Relaxed structures from a DFT study of Ir on Cu's site at the 1/2⟨110⟩ edge dislocation in Cu (Fm-3m)

They can include metastable forms and reference structures, such as a clean host or a free molecule. Learned potentials proposed many of the starting structures, and made any amorphous part.

The defect in the dipole's cell (Cu743Ir), relaxed in PBEsol with the first 502 atoms held:
744
Lattice="39.2928 0 0 0.0652 24.6673 2.1821 0 0 8.7284" pbc="T T T"
Cu 12.999 1.242 0.629
Cu 15.63 1.194 0.639
Cu 18.799 7.198 0.646
Cu 26.096 0.787 0.714
Cu 28.706 0.751 0.716
Cu 31.32 0.75 0.717
Cu 33.928 0.782 0.716
Cu 23.487 0.863 0.704
Cu 36.534 0.855 0.705
Cu 20.872 0.974 0.684
Cu 39.145 0.963 0.687
Cu 18.251 1.096 0.66
Cu 4.413 7.314 0.707
Cu 16.393 7.328 0.745
Cu 6.801 7.376 0.841
Cu 14.007 7.36 0.882
Cu 9.194 7.347 0.952
Cu 11.606 7.337 0.968
Cu 11.69 3.262 1.247
Cu 1.09 3.043 1.344
Cu 19.637 3.057 1.338
Cu 3.714 3.163 1.313
Cu 6.355 3.248 1.277
Cu 14.358 3.248 1.267
Cu 17.007 3.177 1.303
Cu 9.016 3.266 1.251
Cu 25.071 9.005 1.345
Cu 27.552 8.967 1.328
Cu 30.038 8.955 1.322
Cu 32.524 8.962 1.328
Cu 35.009 8.998 1.342
Cu 27.433 2.8 1.384
Cu 30.016 2.782 1.385
Cu 32.599 2.797 1.386
Cu 35.184 2.846 1.381
Cu 22.25 2.94 1.364
Cu 24.846 2.852 1.379
Cu 37.776 2.931 1.367
Cu 22.6 9.085 1.366
Cu 37.483 9.075 1.36
Cu 0.648 9.191 1.385
Cu 20.147 9.207 1.397
Cu 17.708 9.346 1.448
Cu 25.18 15.216 1.362
Cu 34.923 15.206 1.37
Cu 22.742 15.31 1.433
Cu 15.269 9.433 1.52
Cu 20.303 15.45 1.482
Cu 17.848 15.568 1.511
Cu 12.832 9.444 1.587
Cu 10.356 5.27 1.825
Cu 13.034 5.269 1.841
Cu 4.961 5.233 1.935
Cu 15.742 5.24 1.909
Cu 7.671 5.276 1.856
Cu 28.846 17.306 1.912
Cu 31.258 17.299 1.918
Cu 21.044 5.02 2.031
Cu 38.989 5.01 2.039
Cu 2.3 5.124 2.001
Cu 18.425 5.138 1.986
Cu 26.448 17.282 2.005
Cu 33.654 17.268 2.021
Cu 28.745 4.833 2.072
Cu 31.298 4.831 2.073
Cu 23.625 4.925 2.056
Cu 26.189 4.862 2.068
Cu 33.853 4.858 2.071
Cu 36.414 4.918 2.061
Cu 28.811 11.034 2.053
Cu 31.277 11.031 2.054
Cu 33.744 11.046 2.075
Cu 23.883 11.112 2.106
Cu 26.346 11.054 2.075
Cu 36.209 11.102 2.103
Cu 21.429 11.22 2.137
Cu 24.061 17.325 2.143
Cu 18.982 11.357 2.171
Cu 16.533 11.468 2.212
Cu 21.652 17.459 2.234
Cu 27.432 23.404 2.246
Cu 30.076 23.39 2.249
Cu 32.718 23.4 2.246
Cu 24.803 23.457 2.235
Cu 35.344 23.451 2.234
Cu 22.181 23.559 2.213
Cu 19.561 23.681 2.189
Cu 16.947 23.789 2.17
Cu 19.193 17.585 2.266
Cu 14.316 1.224 2.814
Cu 16.941 1.15 2.831
Cu 24.998 6.94 2.784
Cu 27.512 6.899 2.781
Cu 30.03 6.886 2.78
Cu 32.547 6.896 2.782
Cu 35.064 6.934 2.784
Cu 22.495 7.017 2.787
Cu 37.572 7.008 2.784
Cu 0.765 7.115 2.794
Cu 20.02 7.13 2.805
Cu 3.209 7.248 2.841
Cu 25.143 13.148 2.826
Cu 27.597 13.119 2.782
Cu 30.048 13.114 2.764
Cu 32.5 13.112 2.784
Cu 34.956 13.138 2.828
Cu 30.013 0.746 2.898
Cu 24.791 0.82 2.893
Cu 27.4 0.765 2.898
Cu 32.625 0.761 2.899
Cu 35.231 0.814 2.894
Cu 22.18 0.915 2.877
Cu 37.838 0.906 2.879
Cu 19.562 1.036 2.854
Cu 17.591 7.269 2.869
Cu 22.69 13.235 2.871
Cu 20.244 13.369 2.907
Cu 17.794 13.494 2.938
Cu 5.608 7.36 2.953
Cu 15.2 7.36 2.996
Cu 20.692 19.578 3.042
Cu 18.099 19.684 3.009
Cu 12.81 7.347 3.118
Cu 7.995 7.365 3.088
Cu 23.334 19.458 3.099
Cu 10.399 7.336 3.155
Cu 26.039 19.384 3.182
Cu 28.735 19.375 3.229
Cu 31.409 19.37 3.226
Cu 34.108 19.375 3.173
Cu 7.683 3.263 3.444
Cu 10.353 3.264 3.428
Cu 13.026 3.259 3.437
Cu 20.946 2.996 3.534
Cu 39.077 2.984 3.539
Cu 2.4 3.104 3.512
Cu 18.324 3.12 3.504
Cu 5.032 3.214 3.477
Cu 15.685 3.222 3.467
Cu 23.833 9.04 3.537
Cu 26.311 8.982 3.518
Cu 28.795 8.958 3.506
Cu 31.281 8.956 3.506
Cu 33.767 8.975 3.517
Cu 36.248 9.031 3.533
Cu 26.4 15.2 3.506
Cu 28.835 15.202 3.456
Cu 31.267 15.197 3.458
Cu 33.703 15.189 3.514
Cu 26.14 2.821 3.565
Cu 28.725 2.787 3.567
Cu 31.308 2.786 3.568
Cu 33.891 2.817 3.567
Cu 23.549 2.892 3.555
Cu 36.479 2.884 3.558
Cu 21.371 9.142 3.562
Cu 38.715 9.129 3.553
Cu 18.926 9.278 3.602
Cu 36.143 15.245 3.589
Cu 23.96 15.253 3.582
Cu 21.523 15.38 3.643
Cu 14.05 9.445 3.74
Cu 16.489 9.4 3.664
Cu 19.077 15.513 3.68
Cu 16.613 15.611 3.704
Cu 22.108 21.536 3.732
Cu 19.487 21.659 3.703
Cu 16.885 21.76 3.683
Cu 24.745 21.429 3.769
Cu 27.402 21.386 3.801
Cu 30.075 21.38 3.811
Cu 32.746 21.379 3.798
Cu 35.399 21.422 3.766
Cu 9.018 5.274 4.016
Cu 11.693 5.269 4.009
Cu 17.093 5.196 4.133
Cu 6.315 5.265 4.074
Cu 14.385 5.262 4.051
Cu 27.644 17.294 4.13
Cu 30.053 17.308 4.084
Cu 32.459 17.282 4.141
Cu 24.909 4.889 4.246
Cu 35.132 4.884 4.25
Cu 22.338 4.968 4.228
Cu 37.699 4.961 4.234
Cu 0.993 5.065 4.204
Cu 19.741 5.077 4.194
Cu 3.622 5.183 4.154
Cu 27.579 11.041 4.244
Cu 30.044 11.031 4.232
Cu 32.511 11.035 4.245
Cu 27.468 4.844 4.253
Cu 30.021 4.828 4.255
Cu 32.575 4.841 4.255
Cu 25.114 11.077 4.273
Cu 34.978 11.068 4.271
Cu 37.438 11.149 4.3
Cu 22.654 11.16 4.304
Cu 20.205 11.288 4.336
Cu 25.255 17.287 4.257
Cu 34.846 17.277 4.274
Cu 15.642 23.831 4.346
Cu 17.758 11.419 4.373
Cu 15.305 11.501 4.418
Cu 22.862 17.388 4.38
Cu 20.428 17.526 4.438
Cu 26.115 23.425 4.424
Cu 28.753 23.394 4.43
Cu 31.399 23.391 4.43
Cu 34.033 23.419 4.424
Cu 23.492 23.503 4.407
Cu 36.653 23.495 4.406
Cu 20.87 23.62 4.383
Cu 18.253 23.739 4.361
Cu 17.949 17.636 4.453
Cu 20.872 0.974 5.048
Cu 18.251 1.096 5.024
Cu 12.999 1.242 4.993
Cu 15.63 1.194 5.003
Cu 26.254 6.915 4.964
Cu 28.771 6.889 4.962
Cu 31.288 6.888 4.963
Cu 33.806 6.911 4.966
Cu 23.744 6.974 4.967
Cu 36.32 6.966 4.966
Cu 21.253 7.069 4.975
Cu 38.819 7.058 4.969
Cu 1.993 7.179 4.992
Cu 18.799 7.198 5.011
Cu 26.37 13.128 4.984
Cu 28.823 13.116 4.951
Cu 31.274 13.112 4.952
Cu 33.728 13.119 4.987
Cu 23.916 13.183 5.031
Cu 36.183 13.174 5.033
Cu 26.096 0.787 5.079
Cu 28.706 0.751 5.08
Cu 31.32 0.75 5.081
Cu 33.928 0.782 5.08
Cu 23.487 0.863 5.068
Cu 36.534 0.855 5.07
Cu 39.145 0.963 5.051
Cu 4.413 7.314 5.071
Cu 16.393 7.328 5.109
Cu 21.467 13.3 5.072
Cu 19.02 13.436 5.105
Cu 16.565 13.54 5.136
Cu 6.801 7.376 5.206
Cu 14.007 7.36 5.246
Cu 22.005 19.517 5.248
Cu 19.391 19.634 5.205
Cu 16.812 19.727 5.182
Cu 9.194 7.347 5.316
Cu 11.606 7.337 5.332
Cu 24.681 19.411 5.322
Cu 35.464 19.403 5.313
Cu 27.392 19.376 5.395
Cu 30.071 19.374 5.415
Cu 32.754 19.367 5.389
Cu 6.355 3.248 5.641
Cu 14.358 3.248 5.632
Cu 9.016 3.266 5.615
Cu 11.69 3.262 5.612
Cu 30.051 15.202 5.632
Cu 27.433 2.8 5.749
Cu 35.184 2.846 5.746
Cu 22.25 2.94 5.728
Cu 24.846 2.852 5.743
Cu 37.776 2.931 5.731
Cu 1.09 3.043 5.708
Cu 19.637 3.057 5.702
Cu 3.714 3.163 5.677
Cu 17.007 3.177 5.668
Cu 25.071 9.005 5.709
Cu 27.552 8.967 5.693
Cu 30.038 8.955 5.686
Cu 32.524 8.962 5.692
Cu 35.009 8.998 5.707
Cu 22.6 9.085 5.73
Cu 37.483 9.075 5.724
Cu 25.18 15.216 5.727
Cu 27.619 15.199 5.657
Cu 32.484 15.189 5.662
Cu 34.923 15.206 5.734
Cu 30.016 2.782 5.75
Cu 32.599 2.797 5.75
Cu 0.648 9.191 5.75
Cu 20.147 9.207 5.761
Cu 17.708 9.346 5.812
Cu 22.742 15.31 5.798
Cu 20.303 15.45 5.846
Cu 15.269 9.433 5.884
Cu 17.848 15.568 5.875
Cu 23.424 21.477 5.933
Cu 20.795 21.598 5.898
Cu 18.184 21.713 5.874
Cu 12.832 9.444 5.951
Cu 26.071 21.399 5.969
Cu 28.737 21.382 5.991
Cu 31.411 21.378 5.99
Cu 34.075 21.391 5.966
Cu 7.671 5.276 6.22
Cu 10.356 5.27 6.189
Cu 13.034 5.268 6.205
Cu 18.425 5.138 6.35
Cu 4.961 5.233 6.299
Cu 15.742 5.24 6.273
Cu 28.846 17.306 6.276
Cu 31.258 17.299 6.282
Cu 28.745 4.833 6.436
Cu 31.298 4.831 6.437
Cu 23.625 4.925 6.421
Cu 26.189 4.862 6.432
Cu 33.853 4.858 6.435
Cu 36.414 4.918 6.425
Cu 21.044 5.02 6.395
Cu 38.989 5.01 6.403
Cu 2.3 5.124 6.365
Cu 28.811 11.034 6.417
Cu 31.277 11.031 6.418
Cu 33.744 11.046 6.439
Cu 26.346 11.054 6.439
Cu 26.448 17.282 6.369
Cu 33.654 17.268 6.385
Cu 23.883 11.112 6.471
Cu 36.209 11.102 6.468
Cu 21.429 11.22 6.501
Cu 18.982 11.357 6.535
Cu 24.061 17.325 6.507
Cu 16.947 23.789 6.534
Cu 16.533 11.468 6.577
Cu 21.652 17.459 6.599
Cu 19.193 17.585 6.631
Cu 27.432 23.404 6.61
Cu 30.076 23.39 6.613
Cu 32.718 23.4 6.61
Cu 24.803 23.457 6.599
Cu 35.344 23.451 6.598
Cu 22.181 23.559 6.577
Cu 19.561 23.681 6.553
Cu 24.998 6.94 7.148
Cu 27.512 6.899 7.145
Cu 30.03 6.886 7.144
Cu 32.547 6.896 7.146
Cu 35.064 6.934 7.148
Cu 37.572 7.008 7.148
Cu 27.597 13.119 7.146
Cu 30.049 13.114 7.128
Cu 32.5 13.112 7.148
Cu 22.18 0.915 7.241
Cu 37.838 0.906 7.243
Cu 19.562 1.036 7.218
Cu 14.316 1.224 7.178
Cu 16.941 1.15 7.195
Cu 22.495 7.017 7.151
Cu 0.765 7.115 7.157
Cu 20.02 7.13 7.168
Cu 3.209 7.248 7.204
Cu 17.591 7.269 7.233
Cu 25.143 13.148 7.19
Cu 34.956 13.138 7.192
Cu 22.69 13.235 7.235
Cu 30.013 0.746 7.262
Cu 24.791 0.82 7.256
Cu 27.4 0.765 7.262
Cu 32.625 0.761 7.263
Cu 35.231 0.814 7.258
Cu 5.608 7.36 7.316
Cu 20.244 13.369 7.271
Cu 17.794 13.494 7.303
Cu 15.2 7.36 7.36
Cu 20.692 19.578 7.406
Cu 18.099 19.684 7.374
Cu 10.399 7.336 7.519
Cu 12.809 7.347 7.482
Cu 7.995 7.365 7.452
Cu 26.039 19.384 7.546
Cu 34.108 19.375 7.537
Cu 23.334 19.458 7.463
Cu 28.735 19.375 7.593
Cu 31.409 19.37 7.59
Cu 5.032 3.214 7.841
Cu 15.685 3.222 7.83
Cu 7.683 3.263 7.808
Cu 10.353 3.264 7.792
Cu 13.026 3.259 7.801
Cu 28.835 15.202 7.82
Cu 31.267 15.197 7.823
Cu 26.14 2.821 7.929
Cu 28.725 2.787 7.931
Cu 31.308 2.786 7.932
Cu 33.891 2.817 7.931
Cu 23.549 2.892 7.919
Cu 36.479 2.884 7.921
Cu 20.946 2.996 7.898
Cu 39.077 2.984 7.902
Cu 2.4 3.104 7.875
Cu 18.324 3.12 7.868
Cu 23.833 9.04 7.901
Cu 26.311 8.982 7.882
Cu 28.795 8.958 7.869
Cu 31.281 8.956 7.869
Cu 33.767 8.975 7.881
Cu 36.248 9.031 7.896
Cu 21.371 9.142 7.926
Cu 38.715 9.129 7.917
Cu 26.4 15.2 7.871
Cu 33.703 15.189 7.878
Cu 23.96 15.253 7.947
Cu 18.926 9.278 7.965
Cu 16.489 9.4 8.028
Cu 36.143 15.245 7.954
Cu 21.523 15.379 8.007
Cu 19.077 15.513 8.045
Cu 16.885 21.76 8.048
Cu 14.05 9.445 8.104
Cu 16.613 15.611 8.069
Cu 24.745 21.429 8.134
Cu 35.399 21.422 8.13
Cu 22.108 21.536 8.097
Cu 19.487 21.659 8.067
Cu 27.402 21.386 8.165
Cu 30.075 21.38 8.176
Cu 32.746 21.379 8.162
Cu 6.315 5.265 8.438
Cu 9.018 5.274 8.38
Cu 11.693 5.269 8.373
Cu 14.385 5.262 8.414
Cu 30.053 17.308 8.448
Cu 3.622 5.183 8.518
Cu 17.093 5.196 8.497
Cu 27.644 17.294 8.494
Cu 32.459 17.282 8.506
Cu 27.468 4.844 8.616
Cu 30.021 4.828 8.618
Cu 32.575 4.841 8.619
Cu 24.909 4.889 8.609
Cu 35.132 4.884 8.613
Cu 22.338 4.968 8.592
Cu 37.699 4.961 8.597
Cu 0.993 5.065 8.568
Cu 19.741 5.077 8.558
Cu 27.579 11.041 8.608
Cu 30.044 11.031 8.596
Cu 32.511 11.035 8.608
Cu 25.114 11.077 8.637
Cu 34.978 11.068 8.635
Cu 25.255 17.287 8.622
Cu 34.846 17.277 8.638
Cu 37.438 11.149 8.663
Cu 22.654 11.16 8.668
Cu 20.205 11.288 8.699
Cu 17.758 11.419 8.737
Cu 22.862 17.388 8.744
Cu 20.87 23.62 8.748
Cu 18.253 23.739 8.725
Cu 15.642 23.831 8.711
Cu 15.305 11.501 8.782
Cu 20.428 17.526 8.803
Cu 17.949 17.636 8.818
Cu 26.115 23.425 8.789
Cu 28.753 23.394 8.795
Cu 31.399 23.391 8.795
Cu 34.033 23.419 8.789
Cu 23.492 23.503 8.771
Cu 36.653 23.495 8.771
Cu 26.254 6.915 9.328
Cu 28.771 6.889 9.326
Cu 31.288 6.888 9.327
Cu 33.806 6.911 9.329
Cu 23.744 6.974 9.331
Cu 36.32 6.966 9.33
Cu 21.253 7.069 9.338
Cu 38.819 7.058 9.332
Cu 26.37 13.128 9.349
Cu 28.823 13.116 9.315
Cu 31.274 13.112 9.317
Cu 1.993 7.179 9.356
Cu 33.728 13.119 9.352
Cu 23.916 13.183 9.396
Cu 36.183 13.174 9.398
Cu 21.467 13.3 9.436
Cu 19.02 13.436 9.47
Cu 16.565 13.54 9.501
Cu 16.812 19.727 9.546
Cu 22.005 19.517 9.613
Cu 19.391 19.634 9.57
Cu 24.681 19.411 9.687
Cu 35.464 19.403 9.677
Cu 27.392 19.376 9.76
Cu 30.071 19.374 9.78
Cu 32.754 19.367 9.753
Cu 27.619 15.199 10.022
Cu 30.051 15.202 9.997
Cu 32.484 15.189 10.027
Cu 18.184 21.713 10.239
Cu 26.071 21.399 10.334
Cu 34.075 21.391 10.331
Cu 23.424 21.477 10.297
Cu 20.795 21.598 10.263
Cu 28.737 21.382 10.356
Cu 31.411 21.378 10.355
Cu 5.088 1.187 0.641
Cu 7.713 1.243 0.628
Cu 10.354 1.254 0.625
Cu 2.469 1.083 0.663
Cu 3.089 9.328 1.431
Cu 37.359 15.303 1.439
Cu 5.526 9.43 1.5
Cu 0.505 15.439 1.486
Cu 2.96 15.558 1.512
Cu 5.434 15.637 1.54
Cu 15.377 15.643 1.531
Cu 12.897 15.679 1.546
Cu 10.4 9.442 1.608
Cu 7.966 9.453 1.573
Cu 7.925 15.677 1.555
Cu 10.412 15.689 1.552
Cu 38.664 11.207 2.132
Cu 1.817 11.341 2.164
Cu 4.266 11.461 2.204
Cu 36.039 17.319 2.158
Cu 38.452 17.452 2.243
Cu 37.961 23.551 2.214
Cu 1.286 23.671 2.191
Cu 3.899 23.779 2.169
Cu 6.506 23.86 2.155
Cu 9.114 23.893 2.156
Cu 11.729 23.895 2.16
Cu 14.34 23.864 2.161
Cu 6.721 11.518 2.252
Cu 9.175 11.533 2.287
Cu 11.626 11.527 2.29
Cu 14.079 11.517 2.259
Cu 1.618 17.575 2.271
Cu 4.113 17.67 2.273
Cu 6.636 17.729 2.273
Cu 14.193 17.732 2.275
Cu 16.701 17.677 2.273
Cu 9.164 17.755 2.275
Cu 11.68 17.756 2.277
Cu 3.779 1.139 2.834
Cu 6.399 1.222 2.814
Cu 9.032 1.252 2.808
Cu 11.678 1.252 2.808
Cu 1.159 1.024 2.857
Cu 37.407 13.225 2.871
Cu 0.559 13.356 2.906
Cu 3.007 13.481 2.937
Cu 5.469 13.567 2.971
Cu 7.938 13.603 2.998
Cu 10.406 13.61 3.006
Cu 12.871 13.603 2.996
Cu 15.335 13.571 2.969
Cu 0.144 19.568 3.04
Cu 2.732 19.675 3.009
Cu 5.302 19.757 2.98
Cu 7.868 19.804 2.974
Cu 10.423 19.817 2.985
Cu 12.975 19.804 2.987
Cu 15.531 19.761 2.994
Cu 36.804 19.451 3.093
Cu 1.869 9.259 3.587
Cu 4.307 9.388 3.643
Cu 38.576 15.37 3.647
Cu 6.747 9.449 3.72
Cu 1.728 15.502 3.682
Cu 4.191 15.599 3.703
Cu 6.679 15.658 3.721
Cu 9.172 15.681 3.732
Cu 11.656 15.685 3.732
Cu 14.139 15.665 3.722
Cu 38.03 21.528 3.732
Cu 1.354 21.649 3.704
Cu 3.955 21.752 3.68
Cu 6.545 21.828 3.664
Cu 14.298 21.828 3.675
Cu 9.129 21.858 3.668
Cu 11.714 21.859 3.673
Cu 9.184 9.447 3.778
Cu 11.616 9.44 3.786
Cu 0.594 11.272 4.329
Cu 5.203 23.826 4.342
Cu 7.809 23.883 4.336
Cu 10.421 23.899 4.34
Cu 13.034 23.883 4.341
Cu 3.039 11.403 4.365
Cu 5.492 11.493 4.409
Cu 37.24 17.383 4.392
Cu 0.382 17.516 4.443
Cu 5.361 17.703 4.431
Cu 7.914 17.744 4.431
Cu 39.271 23.61 4.384
Cu 2.593 23.728 4.362
Cu 7.949 11.525 4.454
Cu 10.402 11.526 4.475
Cu 12.852 11.525 4.46
Cu 2.859 17.625 4.453
Cu 12.937 17.747 4.457
Cu 15.448 17.71 4.456
Cu 10.426 17.757 4.456
Cu 2.469 1.084 5.028
Cu 5.088 1.188 5.005
Cu 7.714 1.244 4.992
Cu 10.355 1.256 4.99
Cu 38.63 13.289 5.072
Cu 1.781 13.421 5.104
Cu 4.235 13.527 5.134
Cu 6.586 19.806 5.147
Cu 6.703 13.581 5.164
Cu 9.174 13.605 5.185
Cu 11.64 13.608 5.186
Cu 14.103 13.592 5.167
Cu 38.131 19.508 5.244
Cu 1.443 19.623 5.205
Cu 4.015 19.723 5.174
Cu 9.149 19.817 5.16
Cu 11.698 19.813 5.168
Cu 14.25 19.786 5.172
Cu 3.088 9.326 5.795
Cu 37.359 15.303 5.804
Cu 0.503 15.439 5.849
Cu 7.84 21.855 5.848
Cu 5.526 9.429 5.863
Cu 7.967 9.451 5.937
Cu 2.955 15.554 5.877
Cu 5.423 15.612 5.889
Cu 15.378 15.644 5.896
Cu 7.935 15.654 5.906
Cu 10.416 15.685 5.917
Cu 12.898 15.678 5.909
Cu 36.716 21.47 5.93
Cu 39.341 21.589 5.898
Cu 2.656 21.705 5.874
Cu 5.248 21.801 5.854
Cu 13.005 21.848 5.855
Cu 15.591 21.799 5.86
Cu 10.422 21.864 5.853
Cu 10.4 9.44 5.972
Cu 38.664 11.207 6.496
Cu 1.818 11.342 6.529
Cu 36.038 17.319 6.522
Cu 3.898 23.784 6.534
Cu 6.506 23.863 6.521
Cu 9.116 23.898 6.521
Cu 11.728 23.895 6.523
Cu 14.339 23.863 6.525
Cu 4.265 11.456 6.568
Cu 6.72 11.514 6.615
Cu 14.078 11.518 6.624
Cu 38.449 17.452 6.607
Cu 1.613 17.576 6.635
Cu 4.087 17.67 6.638
Ir 6.636 17.733 6.638
Cu 14.194 17.732 6.639
Cu 16.702 17.677 6.637
Cu 9.189 17.757 6.64
Cu 11.684 17.756 6.641
Cu 37.962 23.55 6.577
Cu 1.287 23.67 6.555
Cu 9.175 11.527 6.651
Cu 11.625 11.528 6.655
Cu 1.159 1.025 7.223
Cu 3.779 1.139 7.199
Cu 6.399 1.222 7.179
Cu 9.032 1.252 7.173
Cu 11.679 1.253 7.174
Cu 37.407 13.226 7.235
Cu 0.56 13.357 7.271
Cu 3.009 13.483 7.302
Cu 5.468 13.559 7.334
Cu 15.335 13.572 7.333
Cu 10.43 19.822 7.349
Cu 7.938 13.596 7.361
Cu 10.404 13.612 7.371
Cu 12.87 13.604 7.361
Cu 0.141 19.569 7.406
Cu 2.725 19.679 7.372
Cu 5.285 19.78 7.36
Cu 7.884 19.831 7.355
Cu 12.977 19.805 7.353
Cu 15.532 19.761 7.357
Cu 36.803 19.45 7.455
Cu 1.87 9.258 7.952
Cu 4.307 9.387 8.009
Cu 38.579 15.372 8.011
Cu 1.731 15.504 8.047
Cu 3.948 21.759 8.047
Cu 6.544 21.834 8.034
Cu 14.298 21.828 8.039
Cu 9.136 21.867 8.035
Cu 11.717 21.862 8.038
Cu 6.747 9.45 8.085
Cu 9.184 9.447 8.143
Cu 4.194 15.601 8.074
Cu 6.679 15.639 8.105
Cu 9.171 15.684 8.102
Cu 11.654 15.687 8.097
Cu 14.136 15.666 8.086
Cu 38.03 21.528 8.095
Cu 1.35 21.651 8.069
Cu 11.616 9.44 8.151
Cu 0.595 11.273 8.694
Cu 3.041 11.405 8.73
Cu 39.27 23.611 8.749
Cu 2.59 23.732 8.727
Cu 5.202 23.828 8.708
Cu 7.81 23.885 8.702
Cu 10.424 23.903 8.705
Cu 13.035 23.884 8.706
Cu 5.492 11.495 8.774
Cu 7.948 11.526 8.819
Cu 10.401 11.529 8.84
Cu 12.851 11.526 8.825
Cu 37.24 17.383 8.756
Cu 0.382 17.517 8.809
Cu 2.858 17.628 8.822
Cu 5.36 17.706 8.844
Cu 7.914 17.749 8.845
Cu 12.937 17.748 8.823
Cu 15.448 17.709 8.82
Cu 10.426 17.76 8.825
Cu 38.63 13.289 9.436
Cu 1.783 13.424 9.468
Cu 4.239 13.533 9.499
Cu 6.703 13.587 9.533
Cu 14.103 13.592 9.53
Cu 4.012 19.724 9.546
Cu 6.585 19.787 9.531
Cu 9.152 19.818 9.532
Cu 11.701 19.815 9.534
Cu 14.253 19.787 9.536
Cu 9.17 13.611 9.55
Cu 11.637 13.61 9.55
Cu 38.127 19.509 9.609
Cu 1.44 19.625 9.57
Cu 2.652 21.706 10.239
Cu 5.25 21.794 10.216
Cu 7.839 21.847 10.21
Cu 13.007 21.849 10.221
Cu 15.591 21.8 10.224
Cu 10.425 21.865 10.218
Cu 36.716 21.47 10.295
Cu 39.339 21.59 10.264
